Relaxed structures: R-3m Sb(0001) on P21/m In6S7(100)

8 cells of Sb(0001) on 2 of In6S7(100), with [10-10] along [010]; the film is strained by +3.6% and −0.6% in the plane and −2.0% along its normal. The learned potential PET-MAD placed the film on the substrate, for up to three pairs of terminations. DFT then relaxed up to 6 Å on each side of the interface, with the rest of the substrate held and the rest of the film rigid, and the same atoms of each slab alone.

The interface (In72S84Sb64), relaxed in r2SCAN+rVV10:
220
Lattice="7.7715 0 0 0 17.2124 0 0 0 56" pbc="T T F"
S 2.257 5.088 7.199
S 6.143 5.088 7.199
In 2.748 1.835 7.709
In 6.633 1.835 7.709
S 2.956 14.369 7.815
S 6.841 14.369 7.815
In 0.33 5.202 8.67
In 4.216 5.202 8.67
In 2.922 12.339 9.072
In 6.808 12.339 9.072
S 2.922 9.79 9.211
S 6.808 9.79 9.211
S 1.029 0.164 9.577
S 4.915 0.164 9.577
In 2.953 15.68 9.914
In 6.839 15.68 9.914
S 3.18 3.328 10.188
S 7.066 3.328 10.188
S 0.859 6.584 10.676
S 4.745 6.584 10.676
S 0.981 12.489 10.65
S 4.867 12.489 10.65
In 0.978 9.935 10.881
In 4.864 9.935 10.881
In 0.981 1.917 11.533
In 4.867 1.917 11.533
In 2.839 5.446 12.015
In 6.725 5.446 12.015
In 2.917 14.372 12.39
In 6.803 14.372 12.39
S 2.914 0.894 12.816
S 6.8 0.894 12.816
S 2.914 11.964 13.246
S 6.8 11.964 13.246
S 0.971 4.009 13.283
S 4.857 4.009 13.283
In 0.971 8.779 13.406
In 4.857 8.779 13.406
S 2.914 7.221 13.935
S 6.8 7.221 13.935
S 0.971 14.934 13.967
S 4.857 14.934 13.967
In 2.914 2.609 14.693
In 6.8 2.609 14.693
In 0.971 12.507 14.945
In 4.857 12.507 14.945
S 0.971 9.977 15.732
S 4.857 9.977 15.732
S 0.971 1.334 15.912
S 4.857 1.334 15.912
In 2.914 16.22 15.962
In 6.8 16.22 15.962
In 0.971 6.644 16.515
In 4.857 6.644 16.515
S 2.914 4.317 16.565
S 6.8 4.317 16.565
S 2.914 12.887 16.745
S 6.8 12.887 16.745
In 2.914 10.357 17.532
In 6.8 10.357 17.532
In 0.971 3.042 17.784
In 4.857 3.042 17.784
S 2.914 7.931 18.51
S 6.8 7.931 18.51
S 0.971 15.643 18.542
S 4.857 15.643 18.542
In 2.914 14.085 19.071
In 6.8 14.085 19.071
S 2.914 1.643 19.194
S 6.8 1.643 19.194
S 0.971 10.9 19.231
S 4.857 10.9 19.231
S 0.971 4.757 19.661
S 4.857 4.757 19.661
In 0.971 8.52 20.108
In 4.857 8.52 20.108
In 0.971 0.131 20.501
In 4.857 0.131 20.501
In 2.914 3.636 20.909
In 6.8 3.636 20.909
In 2.914 12.46 21.302
In 6.8 12.46 21.302
S 2.914 16.223 21.749
S 6.8 16.223 21.749
S 0.971 2.125 22.216
S 4.857 2.125 22.216
S 2.914 10.08 22.18
S 6.8 10.08 22.18
In 0.971 6.895 22.339
In 4.857 6.895 22.339
S 2.914 5.337 22.868
S 6.8 5.337 22.868
S 0.971 13.05 22.9
S 4.857 13.05 22.9
In 2.914 0.725 23.626
In 6.8 0.725 23.626
In 0.971 10.623 23.878
In 4.857 10.623 23.878
S 0.971 8.093 24.665
S 4.857 8.093 24.665
S 0.971 16.663 24.845
S 4.857 16.663 24.845
In 2.914 14.336 24.896
In 6.8 14.336 24.896
In 0.971 4.76 25.448
In 4.857 4.76 25.448
S 2.914 2.433 25.498
S 6.8 2.433 25.498
S 2.914 11.003 25.678
S 6.8 11.003 25.678
In 2.914 8.473 26.465
In 6.8 8.473 26.465
In 0.971 1.159 26.717
In 4.857 1.159 26.717
S 2.914 6.047 27.443
S 6.8 6.047 27.443
S 0.971 13.759 27.475
S 4.857 13.759 27.475
In 2.914 12.201 28.005
In 6.8 12.201 28.005
S 2.914 16.972 28.127
S 6.8 16.972 28.127
S 0.971 9.016 28.164
S 4.857 9.016 28.164
S 0.955 2.884 28.593
S 4.774 2.921 28.559
In 0.981 6.622 29.022
In 4.856 6.614 29.026
In 0.935 15.527 29.396
In 4.818 15.542 29.363
In 6.74 1.916 29.807
In 2.885 1.844 29.914
In 6.796 11.061 30.547
In 2.906 11.06 30.554
S 2.888 14.372 30.683
S 6.718 14.363 30.657
S 2.904 8.493 30.832
S 6.799 8.492 30.803
S 5.108 0.435 31.109
S 1.164 0.36 31.218
In 4.842 5.248 31.48
In 1.053 5.269 31.472
S 6.868 3.645 31.771
S 2.954 3.539 31.925
S 0.958 11.227 32.238
S 4.856 11.223 32.236
In 0.958 8.694 32.406
In 4.866 8.688 32.393
In 2.378 15.817 32.633
In 6.353 15.86 32.6
S 0.834 6.589 33.596
S 4.842 6.589 33.583
In 4.8 1.821 33.802
In 0.258 2.018 33.856
S 0.465 15.312 34.056
S 4.346 16.155 34.053
Sb 2.777 6.219 36.06
Sb 6.636 8.425 36.091
Sb 2.728 10.518 36.114
Sb 6.603 12.663 36.123
Sb 2.745 1.915 36.24
Sb 6.639 4.098 36.161
Sb 2.718 14.713 36.295
Sb 6.653 17.006 36.313
Sb 5.345 6.292 37.616
Sb 1.443 8.363 37.586
Sb 5.298 10.527 37.627
Sb 5.362 1.98 37.746
Sb 1.43 4.136 37.663
Sb 1.343 12.572 37.693
Sb 5.336 14.768 37.713
Sb 1.468 16.923 37.742
Sb 0.099 1.927 39.923
Sb 3.985 4.066 39.928
Sb 0.095 6.208 39.915
Sb 3.995 8.363 39.923
Sb 0.1 10.505 39.919
Sb 3.994 12.664 39.926
Sb 0.103 14.823 39.928
Sb 3.987 16.975 39.933
Sb 2.675 1.91 41.41
Sb 6.561 4.061 41.41
Sb 2.675 6.213 41.41
Sb 6.561 8.364 41.41
Sb 2.675 10.516 41.41
Sb 6.561 12.668 41.41
Sb 2.675 14.819 41.41
Sb 6.561 16.971 41.41
Sb 5.274 1.909 43.622
Sb 1.388 4.061 43.622
Sb 5.274 6.212 43.622
Sb 1.388 8.364 43.622
Sb 5.274 10.515 43.622
Sb 1.388 12.667 43.622
Sb 5.274 14.818 43.622
Sb 1.388 16.97 43.622
Sb 0.067 1.91 45.083
Sb 3.953 4.061 45.083
Sb 0.067 6.213 45.083
Sb 3.953 8.364 45.083
Sb 0.067 10.516 45.083
Sb 3.953 12.668 45.083
Sb 0.067 14.819 45.083
Sb 3.953 16.971 45.083
Sb 2.602 1.909 47.379
Sb 6.488 4.06 47.379
Sb 2.602 6.212 47.379
Sb 6.488 8.364 47.379
Sb 2.602 10.515 47.379
Sb 6.488 12.667 47.379
Sb 2.602 14.818 47.379
Sb 6.488 16.97 47.379
Sb 5.163 1.906 48.852
Sb 1.277 4.058 48.852
Sb 5.163 6.209 48.852
Sb 1.277 8.361 48.852
Sb 5.163 10.512 48.852
Sb 1.277 12.664 48.852
Sb 5.163 14.816 48.852
Sb 1.277 16.967 48.852

The strained slab of R-3m Sb(0001) alone (Sb64), relaxed in r2SCAN+rVV10:
64
Lattice="7.7715 0 0 0 17.2124 0 0 0 25.92" pbc="T T F"
Sb 2.751 1.941 6.603
Sb 6.638 4.093 6.604
Sb 2.752 6.245 6.604
Sb 6.638 8.396 6.604
Sb 2.752 10.548 6.603
Sb 6.638 12.698 6.604
Sb 2.752 14.851 6.605
Sb 6.637 17.003 6.604
Sb 5.333 1.942 8.101
Sb 1.448 4.093 8.101
Sb 5.334 6.245 8.101
Sb 1.448 8.397 8.101
Sb 5.334 10.547 8.101
Sb 1.448 12.699 8.101
Sb 5.335 14.851 8.101
Sb 1.448 17.003 8.101
Sb 0.094 1.94 10.371
Sb 3.98 4.091 10.371
Sb 0.094 6.243 10.37
Sb 3.98 8.394 10.371
Sb 0.094 10.546 10.371
Sb 3.98 12.697 10.371
Sb 0.094 14.849 10.371
Sb 3.98 17 10.371
Sb 2.668 1.94 11.852
Sb 6.554 4.091 11.852
Sb 2.668 6.243 11.852
Sb 6.554 8.395 11.852
Sb 2.668 10.546 11.852
Sb 6.554 12.698 11.852
Sb 2.668 14.849 11.852
Sb 6.554 17.001 11.852
Sb 5.267 1.939 14.064
Sb 1.381 4.091 14.064
Sb 5.267 6.242 14.064
Sb 1.381 8.394 14.064
Sb 5.267 10.545 14.064
Sb 1.381 12.697 14.064
Sb 5.267 14.848 14.064
Sb 1.381 17 14.064
Sb 0.06 1.94 15.525
Sb 3.946 4.091 15.525
Sb 0.06 6.243 15.525
Sb 3.946 8.395 15.525
Sb 0.06 10.546 15.525
Sb 3.946 12.698 15.525
Sb 0.06 14.849 15.525
Sb 3.946 17.001 15.525
Sb 2.595 1.939 17.821
Sb 6.481 4.09 17.821
Sb 2.595 6.242 17.821
Sb 6.481 8.394 17.821
Sb 2.595 10.545 17.821
Sb 6.481 12.697 17.821
Sb 2.595 14.848 17.821
Sb 6.481 17 17.821
Sb 5.156 1.936 19.294
Sb 1.27 4.088 19.294
Sb 5.156 6.239 19.294
Sb 1.27 8.391 19.294
Sb 5.156 10.543 19.294
Sb 1.27 12.694 19.294
Sb 5.156 14.846 19.294
Sb 1.27 16.997 19.294

The interface (In72S84Sb64), relaxed in r2SCAN+rVV10:
220
Lattice="7.7715 0 0 0 17.2124 0 0 0 56" pbc="T T F"
In 1.604 8.182 7.327
In 5.489 8.182 7.327
S 2.642 5.654 7.565
S 6.528 5.654 7.565
S 2.95 14.439 8.009
S 6.836 14.439 8.009
In 0.734 5.016 9.053
In 4.62 5.016 9.053
In 2.924 12.444 9.259
In 6.81 12.444 9.259
S 2.963 9.79 9.386
S 6.849 9.79 9.386
S 1.01 0.207 9.764
S 4.896 0.207 9.764
In 2.95 15.823 10.108
In 6.835 15.823 10.108
S 3.119 3.475 10.381
S 7.005 3.475 10.381
S 0.984 12.449 10.823
S 4.87 12.449 10.823
S 1.001 6.647 10.929
S 4.887 6.647 10.929
In 1.03 9.939 11.121
In 4.916 9.939 11.121
In 0.937 1.861 11.696
In 4.823 1.861 11.696
In 2.936 5.43 12.215
In 6.822 5.43 12.215
In 2.915 14.412 12.563
In 6.801 14.412 12.563
S 2.914 0.894 13.02
S 6.8 0.894 13.02
S 0.971 4.009 13.488
S 4.857 4.009 13.488
S 2.914 11.964 13.451
S 6.8 11.964 13.451
In 0.971 8.779 13.61
In 4.857 8.779 13.61
S 2.914 7.221 14.139
S 6.8 7.221 14.139
S 0.971 14.934 14.171
S 4.857 14.934 14.171
In 2.914 2.609 14.897
In 6.8 2.609 14.897
In 0.971 12.507 15.15
In 4.857 12.507 15.15
S 0.971 9.977 15.936
S 4.857 9.977 15.936
S 0.971 1.334 16.117
S 4.857 1.334 16.117
In 2.914 16.22 16.167
In 6.8 16.22 16.167
In 0.971 6.644 16.719
In 4.857 6.644 16.719
S 2.914 4.317 16.769
S 6.8 4.317 16.769
S 2.914 12.887 16.95
S 6.8 12.887 16.95
In 2.914 10.357 17.736
In 6.8 10.357 17.736
In 0.971 3.042 17.988
In 4.857 3.042 17.988
S 2.914 7.931 18.714
S 6.8 7.931 18.714
S 0.971 15.643 18.746
S 4.857 15.643 18.746
In 2.914 14.085 19.276
In 6.8 14.085 19.276
S 2.914 1.643 19.398
S 6.8 1.643 19.398
S 0.971 10.9 19.435
S 4.857 10.9 19.435
S 0.971 4.757 19.866
S 4.857 4.757 19.866
In 0.971 8.52 20.312
In 4.857 8.52 20.312
In 0.971 0.131 20.705
In 4.857 0.131 20.705
In 2.914 3.636 21.113
In 6.8 3.636 21.113
In 2.914 12.46 21.507
In 6.8 12.46 21.507
S 2.914 16.223 21.953
S 6.8 16.223 21.953
S 0.971 2.125 22.421
S 4.857 2.125 22.421
S 2.914 10.08 22.384
S 6.8 10.08 22.384
In 0.971 6.895 22.543
In 4.857 6.895 22.543
S 2.914 5.337 23.073
S 6.8 5.337 23.073
S 0.971 13.05 23.105
S 4.857 13.05 23.105
In 2.914 0.725 23.83
In 6.8 0.725 23.83
In 0.971 10.623 24.083
In 4.857 10.623 24.083
S 0.971 8.093 24.869
S 4.857 8.093 24.869
S 0.971 16.663 25.05
S 4.857 16.663 25.05
In 2.914 14.336 25.1
In 6.8 14.336 25.1
S 2.914 2.433 25.702
S 6.8 2.433 25.702
In 0.971 4.76 25.652
In 4.857 4.76 25.652
S 2.914 11.003 25.883
S 6.8 11.003 25.883
In 2.914 8.473 26.669
In 6.8 8.473 26.669
In 0.971 1.159 26.921
In 4.857 1.159 26.921
S 2.914 6.047 27.647
S 6.8 6.047 27.647
S 0.971 13.759 27.679
S 4.857 13.759 27.679
In 2.914 12.201 28.209
In 6.8 12.201 28.209
S 2.914 16.972 28.331
S 6.8 16.972 28.331
S 0.971 9.016 28.368
S 4.857 9.016 28.368
S 4.931 2.933 28.719
S 1.037 2.899 28.758
In 0.973 6.583 29.258
In 4.855 6.598 29.262
In 0.98 15.495 29.584
In 4.852 15.49 29.601
In 3.021 1.879 30.005
In 6.863 1.867 30.021
In 6.726 10.662 30.475
In 2.812 10.758 30.561
S 6.805 14.302 30.798
S 2.903 14.328 30.855
S 4.726 0.322 31.284
S 2.901 8.355 31.342
S 0.883 0.28 31.378
S 6.618 8.307 31.373
In 0.97 4.992 31.588
In 4.817 5.013 31.565
S 2.908 3.416 32.035
S 6.774 3.436 32.015
S 4.834 11.345 32.045
S 0.854 11.086 32.229
In 7.014 15.983 32.616
In 3.042 16.1 32.622
In 0.85 8.461 32.864
In 4.691 8.815 33.142
S 5.12 6.348 33.721
S 1.186 6.169 33.801
In 1.842 12.675 34.137
S 1.168 15.294 34.093
S 5.065 15.579 34.062
In 4.804 12.849 34.278
Sb 3.571 5.755 35.694
Sb 3.772 10.075 35.68
Sb 7.552 8.241 35.878
Sb 7.28 3.845 35.981
Sb 3.28 1.732 36.132
Sb 7.249 12.615 36.148
Sb 7.213 16.977 36.257
Sb 3.344 14.732 36.532
Sb 2.427 8.002 37.17
Sb 6.089 6.079 37.343
Sb 6.149 10.233 37.437
Sb 5.809 1.896 37.643
Sb 1.911 3.812 37.594
Sb 2.036 12.597 37.831
Sb 6.005 14.812 37.782
Sb 1.954 16.978 37.776
Sb 0.82 1.839 39.847
Sb 0.801 14.624 39.816
Sb 4.68 3.96 39.879
Sb 0.762 6.094 39.866
Sb 4.663 8.248 39.873
Sb 0.759 10.388 39.887
Sb 4.63 12.542 39.868
Sb 4.727 16.855 39.91
Sb 3.346 1.797 41.366
Sb 7.231 3.949 41.366
Sb 3.346 6.1 41.366
Sb 7.231 8.252 41.366
Sb 3.346 10.403 41.366
Sb 7.231 12.555 41.366
Sb 3.346 14.706 41.366
Sb 7.231 16.858 41.366
Sb 5.944 1.796 43.578
Sb 2.059 3.948 43.578
Sb 5.944 6.099 43.578
Sb 2.059 8.251 43.578
Sb 5.944 10.402 43.578
Sb 2.059 12.554 43.578
Sb 5.944 14.706 43.578
Sb 2.059 16.857 43.578
Sb 0.738 1.797 45.039
Sb 4.624 3.949 45.039
Sb 0.738 6.1 45.039
Sb 4.624 8.252 45.039
Sb 0.738 10.403 45.039
Sb 4.624 12.555 45.039
Sb 0.738 14.706 45.039
Sb 4.624 16.858 45.039
Sb 3.273 1.796 47.336
Sb 7.159 3.948 47.336
Sb 3.273 6.099 47.336
Sb 7.159 8.251 47.336
Sb 3.273 10.402 47.336
Sb 7.159 12.554 47.336
Sb 3.273 14.706 47.336
Sb 7.159 16.857 47.336
Sb 5.834 1.793 48.809
Sb 1.948 3.945 48.809
Sb 5.834 6.096 48.809
Sb 1.948 8.248 48.809
Sb 5.834 10.4 48.809
Sb 1.948 12.551 48.809
Sb 5.834 14.703 48.809
Sb 1.948 16.854 48.809

The interface (In72S84Sb64), relaxed in r2SCAN+rVV10:
220
Lattice="7.7715 0 0 0 17.2124 0 0 0 56" pbc="T T F"
S 0.864 11.903 6.813
S 4.749 11.903 6.813
S 2.322 5.773 7.072
S 6.207 5.773 7.072
In 0.778 9.01 7.122
In 4.664 9.01 7.122
In 2.818 12.104 8.395
In 6.704 12.104 8.395
In 0.373 5.335 8.464
In 4.259 5.335 8.464
S 1.019 0.325 9.382
S 4.905 0.325 9.382
S 2.854 9.769 9.482
S 6.739 9.769 9.482
S 3.065 3.527 10.004
S 6.95 3.527 10.004
S 0.969 12.912 10.182
S 4.855 12.912 10.182
S 0.85 6.712 10.543
S 4.736 6.712 10.543
In 2.962 16.423 10.486
In 6.848 16.423 10.486
In 0.907 10.511 11.038
In 4.793 10.511 11.038
In 0.986 2.16 11.253
In 4.871 2.16 11.253
In 2.806 5.522 11.716
In 6.692 5.522 11.716
In 2.893 14.264 12.122
In 6.779 14.264 12.122
S 2.914 0.894 12.598
S 6.8 0.894 12.598
S 2.914 11.964 13.028
S 6.8 11.964 13.028
S 0.971 4.009 13.065
S 4.857 4.009 13.065
In 0.971 8.779 13.188
In 4.857 8.779 13.188
S 2.914 7.221 13.717
S 6.8 7.221 13.717
S 0.971 14.934 13.749
S 4.857 14.934 13.749
In 2.914 2.609 14.475
In 6.8 2.609 14.475
In 0.971 12.507 14.727
In 4.857 12.507 14.727
S 0.971 9.977 15.514
S 4.857 9.977 15.514
S 0.971 1.334 15.694
S 4.857 1.334 15.694
In 2.914 16.22 15.745
In 6.8 16.22 15.745
S 2.914 4.317 16.347
S 6.8 4.317 16.347
In 0.971 6.644 16.297
In 4.857 6.644 16.297
S 2.914 12.887 16.527
S 6.8 12.887 16.527
In 2.914 10.357 17.314
In 6.8 10.357 17.314
In 0.971 3.042 17.566
In 4.857 3.042 17.566
S 2.914 7.931 18.292
S 6.8 7.931 18.292
S 0.971 15.643 18.324
S 4.857 15.643 18.324
In 2.914 14.085 18.853
In 6.8 14.085 18.853
S 2.914 1.643 18.976
S 6.8 1.643 18.976
S 0.971 10.9 19.013
S 4.857 10.9 19.013
S 0.971 4.757 19.444
S 4.857 4.757 19.444
In 0.971 8.52 19.89
In 4.857 8.52 19.89
In 0.971 0.131 20.283
In 4.857 0.131 20.283
In 2.914 3.636 20.691
In 6.8 3.636 20.691
In 2.914 12.46 21.084
In 6.8 12.46 21.084
S 2.914 16.223 21.531
S 6.8 16.223 21.531
S 0.971 2.125 21.998
S 4.857 2.125 21.998
S 2.914 10.08 21.962
S 6.8 10.08 21.962
In 0.971 6.895 22.121
In 4.857 6.895 22.121
S 2.914 5.337 22.65
S 6.8 5.337 22.65
S 0.971 13.05 22.683
S 4.857 13.05 22.683
In 2.914 0.725 23.408
In 6.8 0.725 23.408
In 0.971 10.623 23.661
In 4.857 10.623 23.661
S 0.971 8.093 24.447
S 4.857 8.093 24.447
S 0.971 16.663 24.628
S 4.857 16.663 24.628
In 2.914 14.336 24.678
In 6.8 14.336 24.678
In 0.971 4.76 25.23
In 4.857 4.76 25.23
S 2.914 2.433 25.28
S 6.8 2.433 25.28
S 2.914 11.003 25.461
S 6.8 11.003 25.461
In 2.914 8.473 26.247
In 6.8 8.473 26.247
In 0.971 1.159 26.499
In 4.857 1.159 26.499
S 2.914 6.047 27.225
S 6.8 6.047 27.225
S 0.971 13.759 27.257
S 4.857 13.759 27.257
In 2.914 12.201 27.787
In 6.8 12.201 27.787
S 0.971 9.016 27.946
S 4.857 9.016 27.946
S 2.914 16.972 27.909
S 6.8 16.972 27.909
S 0.928 2.75 28.542
S 4.829 2.74 28.551
In 1.035 6.713 28.892
In 4.888 6.699 28.878
In 0.823 15.434 29.203
In 4.705 15.416 29.223
In 6.772 1.532 29.838
In 2.882 1.554 29.815
In 3.04 10.498 29.948
In 6.893 10.521 30.003
S 2.729 14.207 30.393
S 6.643 14.206 30.401
In 0.964 4.545 30.575
In 4.862 4.549 30.584
S 2.895 8.047 30.625
S 6.806 8.058 30.803
S 1.077 0.141 30.997
S 4.938 0.123 31.024
S 1.09 11.145 31.517
S 4.911 11.16 31.605
S 2.918 3.39 31.675
S 6.805 3.382 31.685
In 1.237 8.772 32.498
In 2.064 15.457 32.472
In 6.007 15.482 32.465
In 5.113 8.828 32.609
S 4.032 14.922 33.843
S 0.13 15.356 33.957
S 3.186 8.41 34.073
S 7.117 9.05 34.146
In 3.421 12.094 34.125
In 0.102 11.78 34.3
Sb 1.628 1.237 36.499
Sb 5.482 3.397 36.504
Sb 1.607 5.532 36.478
Sb 5.483 7.617 36.525
Sb 1.644 9.844 36.596
Sb 5.523 12.002 36.586
Sb 1.683 14.141 36.636
Sb 5.57 16.351 36.566
Sb 4.193 1.271 38.026
Sb 0.302 3.391 37.983
Sb 4.139 5.497 38.033
Sb 0.292 7.64 38.012
Sb 4.233 9.788 38.034
Sb 0.395 11.996 38.141
Sb 4.266 14.214 38.075
Sb 0.356 16.348 38.066
Sb 6.765 1.236 40.301
Sb 2.873 3.389 40.291
Sb 6.761 5.539 40.296
Sb 2.871 7.695 40.294
Sb 6.749 9.845 40.298
Sb 2.861 11.997 40.301
Sb 6.754 14.144 40.301
Sb 2.878 16.295 40.303
Sb 1.56 1.237 41.782
Sb 5.446 3.389 41.782
Sb 1.56 5.54 41.782
Sb 5.446 7.692 41.782
Sb 1.56 9.843 41.782
Sb 5.446 11.995 41.782
Sb 1.56 14.146 41.782
Sb 5.446 16.298 41.782
Sb 4.159 1.236 43.994
Sb 0.274 3.388 43.994
Sb 4.159 5.539 43.994
Sb 0.274 7.691 43.994
Sb 4.159 9.842 43.994
Sb 0.274 11.994 43.994
Sb 4.159 14.146 43.994
Sb 0.274 16.297 43.994
Sb 6.724 1.237 45.455
Sb 2.839 3.389 45.455
Sb 6.724 5.54 45.455
Sb 2.839 7.692 45.455
Sb 6.724 9.843 45.455
Sb 2.839 11.995 45.455
Sb 6.724 14.146 45.455
Sb 2.839 16.298 45.455
Sb 1.488 1.236 47.752
Sb 5.374 3.388 47.752
Sb 1.488 5.539 47.752
Sb 5.374 7.691 47.752
Sb 1.488 9.842 47.752
Sb 5.374 11.994 47.752
Sb 1.488 14.146 47.752
Sb 5.374 16.297 47.752
Sb 4.049 1.234 49.225
Sb 0.163 3.385 49.225
Sb 4.049 5.537 49.225
Sb 0.163 7.688 49.225
Sb 4.049 9.84 49.225
Sb 0.163 11.991 49.225
Sb 4.049 14.143 49.225
Sb 0.163 16.294 49.225
